Relaxed structures from a DFT study of H at the coincidence interface of Ir(111) with two sheets of graphene

They can include metastable forms and reference structures, such as a clean host or a free molecule. Learned potentials proposed many of the starting structures, and made any amorphous part.

A periodic cell (C64HIr78), relaxed in r2SCAN+rVV10 with the first 45 atoms held:
143
Lattice="9.4881 2.3477 0 -6.7772 7.0431 0 0 0 21.2201" pbc="T T T"
C 3.05 2.923 15.639
C 5.421 3.511 15.639
C 4.066 3.901 15.63
C 3.727 5.27 15.639
C 1.017 0.967 15.684
C 3.389 1.554 15.655
C 5.76 2.142 15.655
C 0.678 2.336 15.676
C -0.678 2.728 15.681
C 8.132 2.728 15.684
C 1.695 3.314 15.655
C -1.017 4.097 15.677
C 7.792 4.097 15.676
C -2.373 4.488 15.678
C 6.437 4.489 15.655
C 1.356 4.683 15.658
C 0 5.075 15.678
C 2.372 5.661 15.655
C -2.712 5.858 15.677
C 6.098 5.858 15.658
C -4.067 6.249 15.681
C 4.743 6.248 15.655
C -0.339 6.445 15.677
C -1.695 6.837 15.678
C 2.033 7.031 15.676
C 0.677 7.423 15.681
C -4.405 7.619 15.676
C 4.404 7.618 15.676
C 3.049 8.009 15.684
C -2.033 8.207 15.658
C 0.338 8.793 15.676
C 2.71 9.379 15.696
Ir -1.356 2.334 19.129
Ir 1.353 2.339 19.13
Ir 4.063 2.337 19.133
Ir 6.775 2.333 19.13
Ir -2.71 4.682 19.129
Ir 0 4.686 19.129
Ir 2.712 4.686 19.133
Ir 5.422 4.681 19.133
Ir -4.069 7.033 19.129
Ir -1.358 7.031 19.129
Ir 1.357 7.033 19.129
Ir 4.069 7.032 19.13
Ir 2.71 9.379 19.128
Ir -0.002 1.555 0.081
Ir 2.708 1.555 0.08
Ir 5.421 1.554 0.08
Ir -1.356 3.902 0.08
Ir 1.353 3.902 0.08
Ir 4.065 3.902 0.079
Ir 6.777 3.902 0.08
Ir -5.424 6.251 0.08
Ir -2.712 6.25 0.078
Ir -0.001 6.25 0.078
Ir 2.71 6.251 0.08
Ir 5.422 6.251 0.079
Ir 1.354 8.598 0.079
Ir 1.355 0.771 2.281
Ir -2.712 3.12 2.28
Ir -0.001 3.12 2.283
Ir 2.712 3.119 2.279
Ir 5.421 3.119 2.279
Ir 8.131 3.118 2.28
Ir -4.067 5.468 2.279
Ir -1.357 5.469 2.279
Ir 1.355 5.468 2.28
Ir 4.066 5.467 2.278
Ir -2.711 7.815 2.279
Ir -0.001 7.815 2.28
Ir 2.71 7.815 2.279
Ir -1.355 2.336 4.505
Ir 1.354 2.336 4.505
Ir 4.065 2.336 4.507
Ir 6.778 2.336 4.507
Ir -2.711 4.682 4.504
Ir 0 4.683 4.505
Ir 2.709 4.684 4.503
Ir 5.421 4.683 4.502
Ir -4.066 7.03 4.503
Ir -1.356 7.029 4.508
Ir 1.355 7.031 4.502
Ir 4.066 7.031 4.504
Ir 2.712 9.379 4.504
Ir 0 1.552 6.704
Ir 2.716 1.554 6.703
Ir 5.421 1.553 6.708
Ir -1.355 3.901 6.706
Ir 1.357 3.901 6.705
Ir 4.067 3.897 6.703
Ir 6.775 3.897 6.703
Ir -5.421 6.247 6.701
Ir -2.708 6.25 6.704
Ir 2.711 6.248 6.702
Ir 5.421 6.246 6.703
Ir -0.003 6.252 6.705
Ir 1.352 8.597 6.702
Ir 1.357 0.767 8.871
Ir -2.712 3.12 8.875
Ir 0.003 3.118 8.875
Ir 2.695 3.124 8.871
Ir 8.148 3.132 8.867
Ir 5.418 3.162 8.904
Ir -1.354 5.449 8.872
Ir -4.069 5.463 8.873
Ir 1.355 5.469 8.875
Ir 4.062 5.466 8.874
Ir -2.745 7.787 8.902
Ir 0.036 7.8 8.9
Ir 2.709 7.815 8.87
H 5.425 1.567 9.85
C 3.075 2.933 12.349
C -2.007 3.128 12.346
C -3.363 3.52 12.339
C 0.364 3.715 12.346
C -0.991 4.106 12.345
C 2.737 4.303 12.337
C 1.381 4.694 12.34
C -3.702 4.89 12.346
C 5.109 4.889 12.34
C 3.754 5.281 12.335
C -1.329 5.477 12.347
C -0.313 1.367 12.38
C -1.668 1.758 12.369
C 2.058 1.955 12.366
C 0.703 2.345 12.364
C 4.431 2.541 12.369
C 6.804 3.128 12.377
C 5.448 3.519 12.357
C -5.057 5.282 12.362
C -2.686 5.868 12.357
C 1.043 6.064 12.354
C -0.312 6.455 12.366
C -5.396 6.651 12.379
C 3.415 6.651 12.354
C -6.751 7.041 12.389
C 2.06 7.042 12.368
C -3.024 7.237 12.372
C -4.38 7.629 12.375
C -0.651 7.824 12.387
C -2.007 8.216 12.387
C 1.721 8.411 12.389
C 0.366 8.802 12.392

A periodic cell (C64HIr78), relaxed in r2SCAN+rVV10 with the first 45 atoms held:
143
Lattice="9.4881 2.3477 0 -6.7772 7.0431 0 0 0 21.2201" pbc="T T T"
C 3.05 2.923 15.639
C 5.421 3.511 15.639
C 4.066 3.901 15.63
C 3.727 5.27 15.639
C 1.017 0.967 15.684
C 3.389 1.554 15.655
C 5.76 2.142 15.655
C 0.678 2.336 15.676
C -0.678 2.728 15.681
C 8.132 2.728 15.684
C 1.695 3.314 15.655
C -1.017 4.097 15.677
C 7.792 4.097 15.676
C -2.373 4.488 15.678
C 6.437 4.489 15.655
C 1.356 4.683 15.658
C 0 5.075 15.678
C 2.372 5.661 15.655
C -2.712 5.858 15.677
C 6.098 5.858 15.658
C -4.067 6.249 15.681
C 4.743 6.248 15.655
C -0.339 6.445 15.677
C -1.695 6.837 15.678
C 2.033 7.031 15.676
C 0.677 7.423 15.681
C -4.405 7.619 15.676
C 4.404 7.618 15.676
C 3.049 8.009 15.684
C -2.033 8.207 15.658
C 0.338 8.793 15.676
C 2.71 9.379 15.696
Ir -1.356 2.334 19.129
Ir 1.353 2.339 19.13
Ir 4.063 2.337 19.133
Ir 6.775 2.333 19.13
Ir -2.71 4.682 19.129
Ir 0 4.686 19.129
Ir 2.712 4.686 19.133
Ir 5.422 4.681 19.133
Ir -4.069 7.033 19.129
Ir -1.358 7.031 19.129
Ir 1.357 7.033 19.129
Ir 4.069 7.032 19.13
Ir 2.71 9.379 19.128
Ir -0.002 1.554 0.08
Ir 2.708 1.555 0.08
Ir 5.42 1.555 0.078
Ir -1.357 3.902 0.08
Ir 1.354 3.902 0.078
Ir 4.065 3.903 0.08
Ir 6.777 3.903 0.081
Ir -2.713 6.25 0.078
Ir -5.423 6.251 0.079
Ir -0.001 6.25 0.078
Ir 2.71 6.252 0.08
Ir 5.422 6.251 0.08
Ir 1.354 8.598 0.08
Ir 1.355 0.772 2.28
Ir -2.712 3.12 2.282
Ir 0.001 3.119 2.28
Ir 2.71 3.119 2.279
Ir 5.42 3.118 2.279
Ir 8.132 3.119 2.281
Ir -4.068 5.469 2.28
Ir -1.356 5.468 2.279
Ir 1.355 5.467 2.278
Ir 4.065 5.468 2.28
Ir -2.712 7.815 2.279
Ir -0.002 7.815 2.279
Ir 2.71 7.816 2.279
Ir -1.357 2.336 4.505
Ir 1.353 2.336 4.507
Ir 4.066 2.336 4.506
Ir 6.778 2.336 4.504
Ir -2.711 4.683 4.505
Ir -0.002 4.684 4.504
Ir 2.709 4.683 4.501
Ir 5.421 4.684 4.504
Ir -4.067 7.03 4.508
Ir -1.356 7.031 4.502
Ir 1.355 7.031 4.505
Ir 4.065 7.029 4.504
Ir 2.711 9.378 4.503
Ir 0.004 1.554 6.703
Ir 2.71 1.553 6.708
Ir 5.418 1.555 6.703
Ir -1.355 3.901 6.705
Ir 1.356 3.898 6.703
Ir 4.064 3.897 6.703
Ir 6.776 3.9 6.704
Ir -5.42 6.249 6.702
Ir -0.001 6.25 6.703
Ir 2.709 6.247 6.702
Ir 5.421 6.248 6.705
Ir -2.714 6.252 6.705
Ir 1.355 8.596 6.701
Ir 1.321 0.744 8.898
Ir -2.711 3.119 8.876
Ir -0.016 3.126 8.87
Ir 5.435 3.132 8.871
Ir 8.134 3.12 8.871
Ir 2.707 3.159 8.902
Ir -4.068 5.446 8.87
Ir -1.355 5.468 8.876
Ir 1.351 5.468 8.874
Ir 4.061 5.466 8.875
Ir -2.675 7.796 8.903
Ir -0.002 7.818 8.872
Ir 2.706 7.814 8.87
H 2.712 1.555 9.851
C -2.027 3.114 12.343
C 5.428 3.505 12.338
C -1.011 4.092 12.344
C 2.717 4.289 12.348
C 1.361 4.679 12.347
C -3.722 4.876 12.349
C 5.089 4.875 12.334
C 3.733 5.267 12.336
C -1.35 5.462 12.336
C 6.105 5.854 12.336
C 1.023 6.05 12.344
C -0.332 6.441 12.345
C -0.671 7.81 12.35
C -0.333 1.353 12.389
C 2.038 1.941 12.398
C 0.683 2.331 12.386
C 4.411 2.527 12.356
C 3.055 2.919 12.367
C 6.784 3.114 12.355
C 0.344 3.701 12.355
C 7.8 4.092 12.363
C -2.706 5.854 12.355
C -5.416 6.637 12.398
C 3.395 6.638 12.355
C 2.04 7.028 12.361
C -3.045 7.223 12.373
C -4.4 7.615 12.403
C 4.411 7.616 12.369
C -2.027 8.201 12.359
C 1.701 8.397 12.377
C 0.346 8.788 12.363
C 2.717 9.375 12.397

A periodic cell (C64HIr78), relaxed in r2SCAN+rVV10 with the first 45 atoms held:
143
Lattice="9.4881 2.3477 0 -6.7772 7.0431 0 0 0 21.2201" pbc="T T T"
C 3.05 2.923 15.639
C 5.421 3.511 15.639
C 4.066 3.901 15.63
C 3.727 5.27 15.639
C 1.017 0.967 15.684
C 3.389 1.554 15.655
C 5.76 2.142 15.655
C 0.678 2.336 15.676
C -0.678 2.728 15.681
C 8.132 2.728 15.684
C 1.695 3.314 15.655
C -1.017 4.097 15.677
C 7.792 4.097 15.676
C -2.373 4.488 15.678
C 6.437 4.489 15.655
C 1.356 4.683 15.658
C 0 5.075 15.678
C 2.372 5.661 15.655
C -2.712 5.858 15.677
C 6.098 5.858 15.658
C -4.067 6.249 15.681
C 4.743 6.248 15.655
C -0.339 6.445 15.677
C -1.695 6.837 15.678
C 2.033 7.031 15.676
C 0.677 7.423 15.681
C -4.405 7.619 15.676
C 4.404 7.618 15.676
C 3.049 8.009 15.684
C -2.033 8.207 15.658
C 0.338 8.793 15.676
C 2.71 9.379 15.696
Ir -1.356 2.334 19.129
Ir 1.353 2.339 19.13
Ir 4.063 2.337 19.133
Ir 6.775 2.333 19.13
Ir -2.71 4.682 19.129
Ir 0 4.686 19.129
Ir 2.712 4.686 19.133
Ir 5.422 4.681 19.133
Ir -4.069 7.033 19.129
Ir -1.358 7.031 19.129
Ir 1.357 7.033 19.129
Ir 4.069 7.032 19.13
Ir 2.71 9.379 19.128
Ir -0.003 1.554 0.081
Ir 2.707 1.555 0.077
Ir 5.421 1.555 0.077
Ir -1.356 3.901 0.079
Ir 1.353 3.903 0.077
Ir 4.065 3.903 0.078
Ir 6.777 3.904 0.081
Ir -2.713 6.25 0.076
Ir -5.424 6.251 0.077
Ir -0.001 6.251 0.076
Ir 2.709 6.252 0.079
Ir 5.421 6.251 0.076
Ir 1.354 8.598 0.077
Ir 1.356 0.772 2.276
Ir -2.714 3.122 2.277
Ir 0 3.12 2.278
Ir 2.71 3.12 2.275
Ir 5.419 3.119 2.275
Ir 8.13 3.118 2.279
Ir -4.068 5.469 2.276
Ir -1.358 5.47 2.274
Ir 1.353 5.469 2.277
Ir 4.064 5.467 2.277
Ir -2.713 7.816 2.277
Ir -0.003 7.815 2.276
Ir 2.71 7.816 2.278
Ir -1.358 2.337 4.51
Ir 1.344 2.341 4.488
Ir 4.064 2.337 4.501
Ir 6.784 2.342 4.488
Ir -2.712 4.674 4.488
Ir -0.002 4.684 4.504
Ir 2.708 4.684 4.501
Ir 5.42 4.684 4.503
Ir -4.069 7.03 4.502
Ir -1.357 7.031 4.502
Ir 1.353 7.032 4.502
Ir 4.065 7.031 4.502
Ir 2.709 9.379 4.504
Ir 0.002 1.552 6.704
Ir 2.708 1.554 6.694
Ir 5.419 1.555 6.695
Ir -1.358 3.907 6.706
Ir 1.356 3.898 6.703
Ir 4.063 3.895 6.699
Ir 6.77 3.9 6.704
Ir -2.712 6.248 6.696
Ir 2.709 6.248 6.7
Ir -5.418 6.25 6.699
Ir -0.007 6.254 6.701
Ir 5.421 6.253 6.704
Ir 1.349 8.597 6.703
Ir 1.341 0.771 8.864
Ir -2.712 3.123 8.874
Ir 0 3.119 8.872
Ir 2.7 3.129 8.866
Ir 5.424 3.131 8.868
Ir 8.128 3.123 8.87
Ir -4.076 5.455 8.867
Ir -1.353 5.46 8.87
Ir 1.35 5.473 8.871
Ir 4.059 5.465 8.873
Ir -2.717 7.817 8.882
Ir 0.006 7.821 8.867
Ir 2.708 7.816 8.868
H -2.753 7.831 10.441
C 1.462 4.662 12.349
C 5.19 4.858 12.35
C 3.835 5.25 12.344
C -0.232 1.336 12.394
C -1.587 1.727 12.375
C 2.14 1.923 12.419
C 0.784 2.314 12.388
C 4.513 2.51 12.423
C 3.157 2.901 12.393
C -1.926 3.097 12.361
C 6.886 3.097 12.385
C -3.282 3.489 12.356
C 5.529 3.488 12.375
C 0.446 3.684 12.359
C -0.91 4.075 12.364
C 2.818 4.271 12.352
C -3.62 4.859 12.389
C -4.976 5.25 12.395
C -1.249 5.446 12.388
C -2.605 5.837 12.433
C 1.124 6.033 12.357
C -0.232 6.424 12.392
C -5.315 6.62 12.425
C 3.496 6.62 12.362
C -6.67 7.011 12.405
C 2.141 7.011 12.369
C -0.57 7.793 12.424
C 1.802 8.38 12.388
C 0.447 8.771 12.398
C -2.943 7.205 12.489
C -4.3 7.597 12.463
C -1.924 8.185 12.476

A periodic cell (C64HIr78), relaxed in r2SCAN+rVV10 with the first 45 atoms held:
143
Lattice="9.4881 2.3477 0 -6.7772 7.0431 0 0 0 21.2201" pbc="T T T"
C 3.05 2.923 15.639
C 5.421 3.511 15.639
C 4.066 3.901 15.63
C 3.727 5.27 15.639
C 1.017 0.967 15.684
C 3.389 1.554 15.655
C 5.76 2.142 15.655
C 0.678 2.336 15.676
C -0.678 2.728 15.681
C 8.132 2.728 15.684
C 1.695 3.314 15.655
C -1.017 4.097 15.677
C 7.792 4.097 15.676
C -2.373 4.488 15.678
C 6.437 4.489 15.655
C 1.356 4.683 15.658
C 0 5.075 15.678
C 2.372 5.661 15.655
C -2.712 5.858 15.677
C 6.098 5.858 15.658
C -4.067 6.249 15.681
C 4.743 6.248 15.655
C -0.339 6.445 15.677
C -1.695 6.837 15.678
C 2.033 7.031 15.676
C 0.677 7.423 15.681
C -4.405 7.619 15.676
C 4.404 7.618 15.676
C 3.049 8.009 15.684
C -2.033 8.207 15.658
C 0.338 8.793 15.676
C 2.71 9.379 15.696
Ir -1.356 2.334 19.129
Ir 1.353 2.339 19.13
Ir 4.063 2.337 19.133
Ir 6.775 2.333 19.13
Ir -2.71 4.682 19.129
Ir 0 4.686 19.129
Ir 2.712 4.686 19.133
Ir 5.422 4.681 19.133
Ir -4.069 7.033 19.129
Ir -1.358 7.031 19.129
Ir 1.357 7.033 19.129
Ir 4.069 7.032 19.13
Ir 2.71 9.379 19.128
Ir 0 1.555 0.078
Ir 2.71 1.557 0.081
Ir 5.42 1.555 0.081
Ir -1.355 3.903 0.078
Ir 1.355 3.904 0.077
Ir 4.067 3.902 0.082
Ir 6.778 3.902 0.077
Ir -5.422 6.252 0.078
Ir -2.712 6.251 0.076
Ir 0 6.251 0.077
Ir 2.711 6.252 0.077
Ir 5.422 6.251 0.077
Ir 1.355 8.599 0.078
Ir 1.356 0.772 2.277
Ir -2.71 3.122 2.278
Ir 0.001 3.12 2.278
Ir 2.711 3.123 2.278
Ir 5.426 3.121 2.278
Ir 8.135 3.121 2.277
Ir -4.066 5.468 2.277
Ir -1.353 5.469 2.278
Ir 1.357 5.47 2.276
Ir 4.067 5.471 2.276
Ir -2.711 7.814 2.279
Ir 0.003 7.816 2.276
Ir 2.712 7.817 2.279
Ir -1.354 2.337 4.503
Ir 1.357 2.337 4.505
Ir 4.068 2.337 4.511
Ir 6.77 2.341 4.49
Ir -2.709 4.686 4.503
Ir 0.003 4.685 4.503
Ir 2.714 4.675 4.489
Ir 5.424 4.686 4.505
Ir -4.056 7.038 4.49
Ir -1.353 7.032 4.505
Ir 1.357 7.032 4.503
Ir 4.07 7.033 4.503
Ir 2.712 9.381 4.503
Ir 0.002 1.549 6.701
Ir 2.711 1.553 6.706
Ir 5.43 1.553 6.707
Ir -1.352 3.903 6.702
Ir 1.361 3.907 6.705
Ir 4.07 3.908 6.706
Ir 6.782 3.9 6.704
Ir -5.418 6.251 6.697
Ir -2.711 6.25 6.705
Ir 0.01 6.252 6.703
Ir 2.715 6.25 6.698
Ir 5.42 6.255 6.701
Ir 1.358 8.598 6.697
Ir 1.367 0.783 8.866
Ir -2.707 3.126 8.873
Ir 0.004 3.119 8.872
Ir 2.717 3.123 8.876
Ir 5.427 3.122 8.876
Ir 8.13 3.133 8.866
Ir -4.052 5.469 8.868
Ir -1.348 5.469 8.874
Ir 1.355 5.46 8.87
Ir 4.074 5.46 8.87
Ir -2.709 7.816 8.875
Ir -0.007 7.819 8.87
Ir 2.716 7.82 8.888
H 2.739 7.854 10.446
C 4.382 2.524 12.34
C 3.026 2.915 12.341
C 5.399 3.502 12.342
C -1.379 5.459 12.345
C -2.056 8.198 12.348
C -0.362 1.349 12.41
C 2.009 1.937 12.367
C 0.654 2.328 12.376
C -2.056 3.11 12.352
C 6.755 3.11 12.378
C 0.315 3.698 12.355
C -1.04 4.089 12.351
C 7.771 4.088 12.382
C 2.687 4.285 12.36
C 1.332 4.676 12.369
C -3.751 4.873 12.375
C 5.06 4.872 12.354
C 3.704 5.264 12.379
C -2.735 5.851 12.358
C 6.076 5.85 12.356
C 0.994 6.046 12.404
C -0.362 6.437 12.376
C -5.446 6.633 12.44
C 3.366 6.632 12.447
C -3.074 7.22 12.358
C -4.43 7.611 12.386
C 4.382 7.611 12.434
C -0.7 7.806 12.375
C 0.317 8.784 12.413
C 2.009 7.023 12.47
C 1.67 8.394 12.475
C 2.687 9.372 12.462

A periodic cell (C64HIr78), relaxed in r2SCAN+rVV10 with the first 45 atoms held:
143
Lattice="9.4881 2.3477 0 -6.7772 7.0431 0 0 0 21.2201" pbc="T T T"
C 3.05 2.923 15.639
C 5.421 3.511 15.639
C 4.066 3.901 15.63
C 3.727 5.27 15.639
C 1.017 0.967 15.684
C 3.389 1.554 15.655
C 5.76 2.142 15.655
C 0.678 2.336 15.676
C -0.678 2.728 15.681
C 8.132 2.728 15.684
C 1.695 3.314 15.655
C -1.017 4.097 15.677
C 7.792 4.097 15.676
C -2.373 4.488 15.678
C 6.437 4.489 15.655
C 1.356 4.683 15.658
C 0 5.075 15.678
C 2.372 5.661 15.655
C -2.712 5.858 15.677
C 6.098 5.858 15.658
C -4.067 6.249 15.681
C 4.743 6.248 15.655
C -0.339 6.445 15.677
C -1.695 6.837 15.678
C 2.033 7.031 15.676
C 0.677 7.423 15.681
C -4.405 7.619 15.676
C 4.404 7.618 15.676
C 3.049 8.009 15.684
C -2.033 8.207 15.658
C 0.338 8.793 15.676
C 2.71 9.379 15.696
Ir -1.356 2.334 19.129
Ir 1.353 2.339 19.13
Ir 4.063 2.337 19.133
Ir 6.775 2.333 19.13
Ir -2.71 4.682 19.129
Ir 0 4.686 19.129
Ir 2.712 4.686 19.133
Ir 5.422 4.681 19.133
Ir -4.069 7.033 19.129
Ir -1.358 7.031 19.129
Ir 1.357 7.033 19.129
Ir 4.069 7.032 19.13
Ir 2.71 9.379 19.128
Ir -0.003 1.552 0.077
Ir 2.707 1.553 0.078
Ir 5.419 1.553 0.079
Ir -1.359 3.901 0.076
Ir 1.353 3.902 0.077
Ir 4.063 3.902 0.078
Ir 6.775 3.901 0.078
Ir -5.424 6.248 0.081
Ir -2.714 6.249 0.076
Ir -0.003 6.25 0.077
Ir 5.418 6.249 0.081
Ir 2.709 6.252 0.081
Ir 1.353 8.597 0.077
Ir 1.351 0.772 2.276
Ir -2.713 3.118 2.275
Ir -0.004 3.118 2.278
Ir 2.706 3.117 2.276
Ir 5.419 3.118 2.278
Ir 8.129 3.119 2.277
Ir -4.068 5.466 2.278
Ir -1.358 5.465 2.276
Ir 1.351 5.464 2.275
Ir 4.061 5.464 2.278
Ir -2.715 7.814 2.278
Ir -0.004 7.812 2.278
Ir 2.706 7.815 2.279
Ir -1.361 2.332 4.502
Ir 1.352 2.333 4.502
Ir 4.061 2.334 4.502
Ir 6.773 2.333 4.502
Ir -2.724 4.685 4.489
Ir -0.005 4.681 4.502
Ir 2.715 4.687 4.488
Ir 5.418 4.68 4.503
Ir -4.071 7.029 4.505
Ir -1.361 7.028 4.503
Ir 1.35 7.028 4.505
Ir 4.062 7.028 4.511
Ir 2.707 9.366 4.49
Ir -0.004 1.548 6.695
Ir 5.415 1.549 6.701
Ir 2.701 1.554 6.701
Ir -1.362 3.897 6.696
Ir 1.35 3.898 6.697
Ir 4.056 3.897 6.703
Ir 6.777 3.899 6.7
Ir -5.428 6.248 6.706
Ir -2.715 6.241 6.704
Ir -0.007 6.238 6.701
Ir 2.701 6.24 6.705
Ir 5.42 6.241 6.705
Ir 1.351 8.596 6.703
Ir 1.354 0.755 8.866
Ir -2.73 3.116 8.867
Ir -0.01 3.11 8.885
Ir 2.715 3.115 8.869
Ir 5.418 3.115 8.872
Ir 8.121 3.103 8.864
Ir -4.075 5.458 8.874
Ir -1.37 5.471 8.869
Ir 1.351 5.471 8.869
Ir 4.055 5.462 8.875
Ir -2.72 7.811 8.872
Ir -0.012 7.808 8.872
Ir 2.701 7.811 8.872
H -0.06 3.074 10.443
C 4.856 1.222 12.349
C 4.517 2.591 12.345
C 5.534 3.57 12.345
C 5.196 4.939 12.344
C 3.839 5.331 12.342
C 0.112 0.049 12.418
C 2.483 0.636 12.39
C -1.582 1.808 12.425
C 7.229 1.809 12.374
C 2.144 2.005 12.419
C 3.161 2.983 12.372
C -1.921 3.179 12.418
C 6.891 3.178 12.377
C -3.276 3.57 12.366
C -0.905 4.157 12.45
C 2.822 4.352 12.373
C 1.467 4.743 12.413
C -3.616 4.94 12.361
C -4.972 5.332 12.365
C -1.243 5.526 12.389
C -2.6 5.918 12.366
C 1.129 6.114 12.382
C -0.226 6.505 12.378
C -5.31 6.701 12.396
C 3.501 6.701 12.359
C 2.146 7.092 12.37
C -2.939 7.287 12.357
C -0.565 7.874 12.354
C 1.807 8.462 12.388
C -0.226 1.417 12.458
C 0.79 2.395 12.481
C 0.452 3.767 12.477

A slab (C64HIr78), relaxed in r2SCAN+rVV10 with the first 45 atoms held:
143
Lattice="9.4881 2.3477 0 -6.7772 7.0431 0 0 0 30.78" pbc="T T F"
C 3.389 1.554 9.831
C 5.76 2.142 9.831
C 3.05 2.923 9.815
C 1.695 3.314 9.831
C 5.421 3.511 9.815
C 4.066 3.901 9.806
C 6.437 4.489 9.831
C 1.356 4.683 9.834
C 3.727 5.27 9.815
C 2.372 5.661 9.831
C 6.098 5.858 9.834
C 4.743 6.248 9.831
C -2.033 8.207 9.834
C 1.017 0.967 9.86
C 0.678 2.336 9.852
C -0.678 2.728 9.856
C 8.132 2.728 9.86
C -1.017 4.097 9.853
C 7.792 4.097 9.852
C -2.373 4.488 9.854
C 0 5.075 9.854
C -2.712 5.858 9.853
C -4.067 6.249 9.856
C -0.339 6.445 9.853
C -1.695 6.837 9.854
C 2.033 7.031 9.852
C 0.677 7.423 9.856
C -4.405 7.619 9.852
C 4.404 7.618 9.852
C 3.049 8.009 9.86
C 0.338 8.793 9.852
C 2.71 9.379 9.871
Ir -1.356 2.334 13.305
Ir 1.353 2.339 13.306
Ir 4.063 2.337 13.309
Ir 6.775 2.333 13.306
Ir -2.71 4.682 13.305
Ir 0 4.686 13.305
Ir 2.712 4.686 13.309
Ir 5.422 4.681 13.309
Ir -4.069 7.033 13.305
Ir -1.358 7.031 13.305
Ir 1.357 7.033 13.305
Ir 4.069 7.032 13.306
Ir 2.71 9.379 13.304
C -0.383 1.325 6.483
C 1.989 1.912 6.479
C 0.634 2.304 6.481
C 4.361 2.499 6.475
C 3.006 2.89 6.476
C -2.077 3.086 6.48
C 6.733 3.086 6.479
C 5.378 3.477 6.475
C 0.295 3.673 6.481
C -1.061 4.064 6.482
C 7.75 4.064 6.481
C 2.667 4.26 6.475
C 1.312 4.651 6.479
C -3.771 4.847 6.48
C 5.039 4.847 6.475
C 3.684 5.238 6.475
C -1.399 5.434 6.482
C -2.755 5.825 6.482
C 6.056 5.825 6.478
C 0.973 6.021 6.48
C -0.383 6.412 6.482
C -5.466 6.608 6.483
C 3.345 6.608 6.479
C 1.989 6.999 6.481
C -3.094 7.195 6.48
C -4.449 7.586 6.481
C 4.361 7.586 6.481
C -0.722 7.782 6.48
C -2.077 8.173 6.479
C 1.65 8.369 6.482
C 0.295 8.76 6.481
C 2.667 9.347 6.484
Ir 0 1.554 15.476
Ir 2.71 1.555 15.477
Ir 5.422 1.555 15.477
Ir -1.355 3.902 15.475
Ir 1.356 3.903 15.476
Ir 4.067 3.902 15.478
Ir 6.778 3.901 15.477
Ir 5.423 6.25 15.477
Ir -5.422 6.25 15.476
Ir -2.711 6.25 15.475
Ir 0.001 6.251 15.475
Ir 2.712 6.251 15.477
Ir 1.356 8.598 15.476
Ir 1.355 0.772 17.678
Ir -2.71 3.12 17.678
Ir 0 3.12 17.677
Ir 2.709 3.12 17.679
Ir 5.423 3.12 17.679
Ir 8.133 3.12 17.678
Ir -4.067 5.469 17.677
Ir -1.356 5.468 17.676
Ir 1.355 5.47 17.678
Ir 4.066 5.47 17.679
Ir -2.712 7.815 17.678
Ir 0.001 7.816 17.677
Ir 2.711 7.817 17.678
Ir -1.354 2.337 19.904
Ir 1.357 2.336 19.904
Ir 4.069 2.337 19.902
Ir 6.779 2.337 19.904
Ir -2.71 4.684 19.903
Ir 0.002 4.684 19.902
Ir 2.712 4.682 19.902
Ir 5.422 4.686 19.902
Ir -4.065 7.032 19.904
Ir -1.354 7.032 19.903
Ir 1.357 7.032 19.904
Ir 4.068 7.032 19.904
Ir 2.713 9.38 19.905
Ir 0.001 1.552 22.111
Ir 2.707 1.553 22.107
Ir 5.425 1.555 22.105
Ir -1.354 3.901 22.104
Ir 1.355 3.901 22.105
Ir 4.067 3.902 22.104
Ir 6.783 3.9 22.107
Ir -5.423 6.252 22.112
Ir -2.711 6.251 22.104
Ir 0.002 6.251 22.104
Ir 2.713 6.255 22.107
Ir 5.422 6.252 22.105
Ir 1.359 8.599 22.112
Ir 1.388 0.796 24.299
Ir -2.71 3.121 24.272
Ir 0 3.14 24.273
Ir 2.713 3.126 24.272
Ir 5.42 3.119 24.272
Ir 8.1 3.136 24.299
Ir -4.046 5.461 24.273
Ir -1.354 5.469 24.273
Ir 1.357 5.467 24.272
Ir 4.072 5.466 24.272
Ir -2.708 7.817 24.272
Ir -0.014 7.805 24.273
Ir 2.717 7.779 24.299
H 2.71 9.38 25.307
